Relaxed point defects in Ti2GeSi3 (Pmmn)

Each is one defect in a periodic cell, named by the atoms that it adds and removes. Nearby atoms may have rearranged, and its site needn't be the most stable one. Unless it was free, the lattice is the bulk crystal's, which may come from another functional.

One interstitial Cl atom (ClGe16Si48Ti32), relaxed in r2SCAN with the lattice free:
97
Lattice="-7.0723 0 13.9156 -14.221 -7.2108 13.8756 28.442 -0.0001 -27.7513" pbc="T T T"
Ti 20.476 -2.696 -18.776
Si 18.696 -0.896 -18.218
Si 22.268 -0.893 -18.214
Ge 18.681 -2.712 -16.543
Ti 16.895 -4.507 -15.914
Ti 16.884 -0.905 -15.903
Ti 20.459 -0.911 -15.903
Si 15.086 -4.503 -13.951
Si 16.877 -2.724 -13.897
Si 15.103 -0.906 -13.898
Si 18.655 -0.922 -13.917
Ti 15.101 -2.728 -11.902
Ge 13.178 -4.432 -11.419
Ge 13.348 -0.878 -11.192
Ge 16.877 -0.921 -11.209
Si 13.446 -2.72 -9.586
Si 9.866 -6.305 -9.51
Si 12.301 -6.305 -9.496
Ti 11.52 -4.197 -8.877
Ti 11.666 -0.929 -8.869
Ti 15.209 -0.927 -8.865
Si 8.066 -6.305 -6.918
Si 9.842 -4.477 -6.895
Si 8.051 -2.717 -6.857
Si 13.429 -0.893 -6.877
Si 11.632 -2.664 -6.827
Si 9.863 -0.91 -6.848
Ti 6.265 -6.305 -4.929
Ti 9.84 -6.305 -4.931
Ti 6.255 -2.704 -4.9
Ti 9.836 -2.701 -4.859
Si 4.475 -4.504 -4.343
Si 8.047 -4.507 -4.339
Si 11.618 -4.505 -4.33
Si 8.035 -0.893 -4.347
Ge 4.456 -6.305 -2.668
Ge 8.035 -6.305 -2.66
Ge 4.46 -2.688 -2.668
Ge 8.033 -2.696 -2.656
Ti 2.663 -4.495 -2.027
Ti 6.238 -4.489 -2.027
Ti 2.674 -0.893 -2.039
Ti 6.247 -0.892 -1.997
Si 6.203 -6.305 -0.08
Si 0.865 -0.897 -0.076
Si 2.648 -6.305 -0.043
Si 0.882 -4.494 -0.022
Si 4.434 -4.478 -0.041
Si 2.656 -2.676 -0.021
Si 6.231 -2.689 -0.007
Si 4.454 -0.877 -0.014
Ti 4.401 -6.305 1.893
Ti 0.913 -6.305 1.978
Ti 0.88 -2.672 1.974
Ti 4.416 -2.628 1.977
Ge -1.043 -0.968 2.457
Ge -0.873 -4.522 2.684
Ge 2.657 -4.479 2.666
Ge 2.644 -0.801 2.707
Si -0.775 -2.68 4.29
Si 2.71 -2.642 4.28
Si -0.783 -6.305 4.385
Si -4.222 -6.305 4.555
Ti -2.555 -4.471 5.006
Ti 0.988 -4.473 5.011
Ti -2.701 -1.203 4.999
Ti 1.095 -1.016 5.145
Si -6.144 -6.305 7.044
Si -2.581 -6.305 7.004
Si -4.358 -4.49 7.028
Si -0.792 -4.507 6.999
Si -6.17 -2.683 7.019
Si -2.589 -2.736 7.049
Si -4.379 -0.923 6.98
Si -0.811 -0.921 6.976
Ti -7.98 -6.305 8.928
Ti -4.38 -6.305 8.997
Ti -4.385 -2.699 9.017
Si -6.186 -4.507 9.529
Si -2.603 -0.895 9.545
Ge -9.756 -6.305 11.196
Ge -6.189 -6.305 11.217
Ge -6.188 -2.704 11.22
Ti -7.974 -4.508 11.878
Si -11.558 -6.305 13.834
Si -7.968 -6.305 13.887
Si -9.767 -4.523 13.862
Si -7.99 -2.711 13.868
Ti -13.46 -6.305 15.687
Ti -9.741 -6.305 15.878
Ti -9.805 -2.772 15.853
Ge -11.577 -4.599 16.582
Cl -13.967 -6.305 18.011
Si -11.511 -2.758 18.156
Ti -13.126 -4.384 19.02
Si -16.799 -6.305 20.747
Si -15.032 -4.479 20.852
